Relaxed structures: Fm-3m PbTe(100) on P63/mmc MoTe2(0001)

6 cells of PbTe(100) on 12 of MoTe2(0001), with [01-3] along [11-20]; the film is strained by +4.9% and −2.0% in the plane and +0.0% along its normal. The learned potential PET-MAD placed the film on the substrate, for up to three pairs of terminations. DFT then relaxed up to 6 Å on each side of the interface, with the rest of the substrate held and the rest of the film rigid, and the same atoms of each slab alone.

The interface (48 Mo, 42 Pb and 138 Te atoms), relaxed in r2SCAN+rVV10:
228
Lattice="-10.6375 0 0 3.5458 -12.2831 0 0 0 61.44" pbc="T T F"
Te -5.324 -11.259 6.764
Te -1.778 -11.259 6.764
Te 1.768 -11.259 6.764
Te -7.097 -8.189 6.764
Te -3.551 -8.189 6.764
Te -0.005 -8.189 6.764
Te -8.87 -5.118 6.764
Te -5.324 -5.118 6.764
Te -1.778 -5.118 6.764
Te -7.097 -2.047 6.764
Te -3.551 -2.047 6.764
Te -0.005 -2.047 6.764
Mo -7.099 -10.235 8.553
Mo -3.553 -10.235 8.553
Mo -0.007 -10.235 8.553
Mo -5.326 -7.164 8.553
Mo -1.78 -7.164 8.553
Mo 1.766 -7.164 8.553
Mo -7.099 -4.094 8.553
Mo -3.553 -4.094 8.553
Mo -0.007 -4.094 8.553
Mo -8.871 -1.023 8.553
Mo -5.326 -1.023 8.553
Mo -1.78 -1.023 8.553
Te -5.325 -11.26 10.347
Te -1.779 -11.26 10.347
Te 1.767 -11.26 10.347
Te -7.098 -8.189 10.347
Te -3.552 -8.189 10.347
Te -0.006 -8.189 10.347
Te -8.87 -5.118 10.347
Te -5.325 -5.118 10.347
Te -1.779 -5.118 10.347
Te -7.098 -2.047 10.347
Te -3.552 -2.047 10.347
Te -0.006 -2.047 10.347
Te -7.092 -10.236 13.825
Te -3.546 -10.236 13.825
Te 0 -10.236 13.825
Te -5.319 -7.165 13.825
Te -1.773 -7.165 13.825
Te 1.773 -7.165 13.825
Te -7.092 -4.094 13.825
Te -3.546 -4.094 13.825
Te 0 -4.094 13.825
Te -8.865 -1.024 13.825
Te -5.319 -1.024 13.825
Te -1.773 -1.024 13.825
Mo -5.319 -11.259 15.621
Mo -1.773 -11.259 15.621
Mo 1.773 -11.259 15.621
Mo -7.092 -8.189 15.621
Mo -3.546 -8.189 15.621
Mo 0 -8.189 15.621
Mo -8.865 -5.118 15.621
Mo -5.319 -5.118 15.621
Mo -1.773 -5.118 15.621
Mo -7.092 -2.047 15.621
Mo -3.546 -2.047 15.621
Mo 0 -2.047 15.621
Te -7.092 -10.236 17.416
Te -3.546 -10.236 17.416
Te 0 -10.236 17.416
Te -5.319 -7.165 17.416
Te -1.773 -7.165 17.416
Te 1.773 -7.165 17.416
Te -7.092 -4.094 17.416
Te -3.546 -4.094 17.416
Te 0 -4.094 17.416
Te -8.865 -1.024 17.416
Te -5.319 -1.024 17.416
Te -1.773 -1.024 17.416
Te -5.319 -11.259 20.945
Te -1.773 -11.259 20.945
Te 1.773 -11.259 20.945
Te -7.092 -8.189 20.945
Te -3.546 -8.189 20.945
Te 0 -8.189 20.945
Te -8.865 -5.118 20.945
Te -5.319 -5.118 20.945
Te -1.773 -5.118 20.945
Te -7.092 -2.047 20.945
Te -3.546 -2.047 20.945
Te 0 -2.047 20.945
Mo -7.092 -10.236 22.74
Mo -3.546 -10.236 22.74
Mo 0 -10.236 22.74
Mo -5.319 -7.165 22.74
Mo -1.773 -7.165 22.74
Mo 1.773 -7.165 22.74
Mo -7.092 -4.094 22.74
Mo -3.546 -4.094 22.74
Mo 0 -4.094 22.74
Mo -8.865 -1.024 22.74
Mo -5.319 -1.024 22.74
Mo -1.773 -1.024 22.74
Te -5.319 -11.259 24.536
Te -1.773 -11.259 24.536
Te 1.773 -11.259 24.536
Te -7.092 -8.189 24.536
Te -3.546 -8.189 24.536
Te 0 -8.189 24.536
Te -8.865 -5.118 24.536
Te -5.319 -5.118 24.536
Te -1.773 -5.118 24.536
Te -7.092 -2.047 24.536
Te -3.546 -2.047 24.536
Te 0 -2.047 24.536
Te -7.093 -10.221 28.002
Te -3.552 -10.222 28.029
Te -0.031 -10.206 28.018
Te -5.32 -7.157 28.015
Te -1.778 -7.152 28.037
Te 1.757 -7.148 28.029
Te -7.092 -4.088 28.026
Te -3.542 -4.092 28.009
Te 0 -4.086 28.033
Te -8.866 -1.014 28.024
Te -5.332 -1.005 28.017
Te -1.772 -1.015 27.994
Mo -5.328 -11.246 29.814
Mo -1.785 -11.248 29.828
Mo 1.752 -11.241 29.771
Mo -7.1 -8.176 29.801
Mo -3.557 -8.177 29.821
Mo -0.007 -8.172 29.837
Mo -8.862 -5.106 29.828
Mo -5.307 -5.113 29.81
Mo -1.78 -5.103 29.824
Mo -7.093 -2.04 29.818
Mo -3.547 -2.037 29.784
Mo -0.006 -2.03 29.814
Te -7.126 -10.232 31.57
Te -3.562 -10.22 31.62
Te -0.002 -10.232 31.615
Te -5.338 -7.16 31.61
Te 1.783 -7.152 31.622
Te -1.789 -7.15 31.623
Te -7.068 -4.091 31.604
Te -3.548 -4.061 31.605
Te -0.007 -4.076 31.615
Te -8.871 -1.008 31.611
Te -5.309 -1.029 31.599
Te -1.789 -0.989 31.565
Te -2.274 -11.887 35.197
Te -6.366 -9.814 35.228
Te 0.093 -7.843 35.189
Pb -7.018 -6.657 35.241
Te -4.05 -5.756 35.188
Te -8.25 -3.698 35.209
Pb -4.664 -2.594 35.243
Te -1.697 -1.71 35.236
Pb 1.292 -10.758 35.258
Pb -2.878 -8.737 35.253
Pb -0.557 -4.65 35.269
Pb -8.786 -0.523 35.286
Pb -2.063 -11.829 38.314
Te 0.994 -10.889 38.328
Pb -6.184 -9.767 38.331
Te -3.137 -8.821 38.335
Pb 0.298 -7.749 38.313
Te -7.294 -6.771 38.324
Pb -3.861 -5.689 38.314
Pb -8.009 -3.637 38.323
Te -4.951 -2.688 38.32
Pb -1.479 -1.615 38.338
Te -0.803 -4.756 38.361
Te -9.072 -0.632 38.375
Te -2.222 -11.891 41.659
Pb 1.028 -10.868 41.659
Te -6.359 -9.844 41.659
Pb -3.109 -8.82 41.659
Te 0.142 -7.797 41.659
Pb -7.246 -6.773 41.659
Te -3.995 -5.75 41.659
Pb -0.745 -4.726 41.659
Te -8.132 -3.703 41.659
Pb -4.882 -2.679 41.659
Te -1.631 -1.655 41.659
Pb -9.018 -0.632 41.659
Pb -2.222 -11.891 44.911
Te 1.028 -10.868 44.911
Pb -6.359 -9.844 44.911
Te -3.109 -8.82 44.911
Pb 0.142 -7.797 44.911
Te -7.246 -6.773 44.911
Pb -3.995 -5.75 44.911
Te -0.745 -4.726 44.911
Pb -8.132 -3.703 44.911
Te -4.882 -2.679 44.911
Pb -1.631 -1.655 44.911
Te -9.018 -0.632 44.911
Te -2.222 -11.891 48.164
Pb 1.028 -10.868 48.164
Te -6.359 -9.844 48.164
Pb -3.109 -8.82 48.164
Te 0.142 -7.797 48.164
Pb -7.246 -6.773 48.164
Te -3.995 -5.75 48.164
Pb -0.745 -4.726 48.164
Te -8.132 -3.703 48.164
Pb -4.882 -2.679 48.164
Te -1.631 -1.655 48.164
Pb -9.018 -0.632 48.164
Te 1.002 -10.888 51.461
Te -3.135 -8.841 51.461
Te -7.272 -6.794 51.461
Te -0.771 -4.747 51.461
Te -4.908 -2.7 51.461
Te -9.045 -0.652 51.461
Pb -2.192 -11.889 51.557
Pb -6.329 -9.842 51.557
Pb 0.172 -7.795 51.557
Pb -3.965 -5.748 51.557
Pb -8.102 -3.701 51.557
Pb -1.601 -1.653 51.557
Pb 1.032 -10.857 54.518
Pb -3.104 -8.81 54.518
Pb -7.241 -6.763 54.518
Pb -0.741 -4.715 54.518
Pb -4.877 -2.668 54.518
Pb -9.014 -0.621 54.518
Te -2.241 -11.903 54.668
Te -6.378 -9.856 54.668
Te 0.123 -7.809 54.668
Te -4.014 -5.762 54.668
Te -8.15 -3.715 54.668
Te -1.65 -1.667 54.668

The strained slab of Fm-3m PbTe(100) alone (42 Pb and 42 Te atoms), relaxed in r2SCAN+rVV10:
84
Lattice="-10.6375 0 0 3.5458 -12.2831 0 0 0 33.6" pbc="T T F"
Te -8.229 -3.72 7.05
Te -2.319 -11.91 7.051
Te -6.457 -9.862 7.051
Te 0.045 -7.814 7.051
Te -4.092 -5.77 7.051
Te -1.729 -1.672 7.051
Pb 1.227 -10.766 7.182
Pb -2.911 -8.716 7.183
Pb -7.047 -6.672 7.182
Pb -0.546 -4.625 7.183
Pb -4.683 -2.575 7.183
Pb -8.82 -0.53 7.182
Pb -2.151 -11.846 10.181
Te 0.93 -10.888 10.246
Pb -6.287 -9.799 10.18
Te -3.208 -8.84 10.246
Pb 0.214 -7.752 10.181
Te -7.344 -6.792 10.245
Pb -3.923 -5.704 10.181
Te -0.843 -4.746 10.246
Pb -8.06 -3.658 10.18
Te -4.98 -2.698 10.246
Pb -1.56 -1.611 10.181
Te -9.118 -0.651 10.245
Te -2.185 -11.854 13.542
Pb 1.065 -10.83 13.542
Te -6.322 -9.806 13.542
Pb -3.071 -8.783 13.542
Te 0.179 -7.759 13.542
Pb -7.208 -6.736 13.542
Te -3.958 -5.712 13.542
Pb -0.708 -4.688 13.542
Te -8.095 -3.665 13.542
Pb -4.844 -2.641 13.542
Te -1.594 -1.618 13.542
Pb -8.981 -0.594 13.542
Pb -2.185 -11.854 16.794
Te 1.065 -10.83 16.794
Pb -6.322 -9.806 16.794
Te -3.071 -8.783 16.794
Pb 0.179 -7.759 16.794
Te -7.208 -6.736 16.794
Pb -3.958 -5.712 16.794
Te -0.708 -4.688 16.794
Pb -8.095 -3.665 16.794
Te -4.844 -2.641 16.794
Pb -1.594 -1.618 16.794
Te -8.981 -0.594 16.794
Te -2.185 -11.854 20.047
Pb 1.065 -10.83 20.047
Te -6.322 -9.806 20.047
Pb -3.071 -8.783 20.047
Te 0.179 -7.759 20.047
Pb -7.208 -6.736 20.047
Te -3.958 -5.712 20.047
Pb -0.708 -4.688 20.047
Te -8.095 -3.665 20.047
Pb -4.844 -2.641 20.047
Te -1.594 -1.618 20.047
Pb -8.981 -0.594 20.047
Te 1.039 -10.85 23.344
Te -3.098 -8.803 23.344
Te -7.235 -6.756 23.344
Te -0.734 -4.709 23.344
Te -4.871 -2.662 23.344
Te -9.008 -0.615 23.344
Pb -2.155 -11.851 23.44
Pb -6.291 -9.804 23.44
Pb 0.209 -7.757 23.44
Pb -3.928 -5.71 23.44
Pb -8.064 -3.663 23.44
Pb -1.564 -1.616 23.44
Pb 1.07 -10.819 26.401
Pb -3.067 -8.772 26.401
Pb -7.204 -6.725 26.401
Pb -0.703 -4.678 26.401
Pb -4.84 -2.63 26.401
Pb -8.977 -0.583 26.401
Te -2.203 -11.866 26.55
Te -6.34 -9.818 26.55
Te 0.161 -7.771 26.55
Te -3.976 -5.724 26.55
Te -8.113 -3.677 26.55
Te -1.612 -1.63 26.55
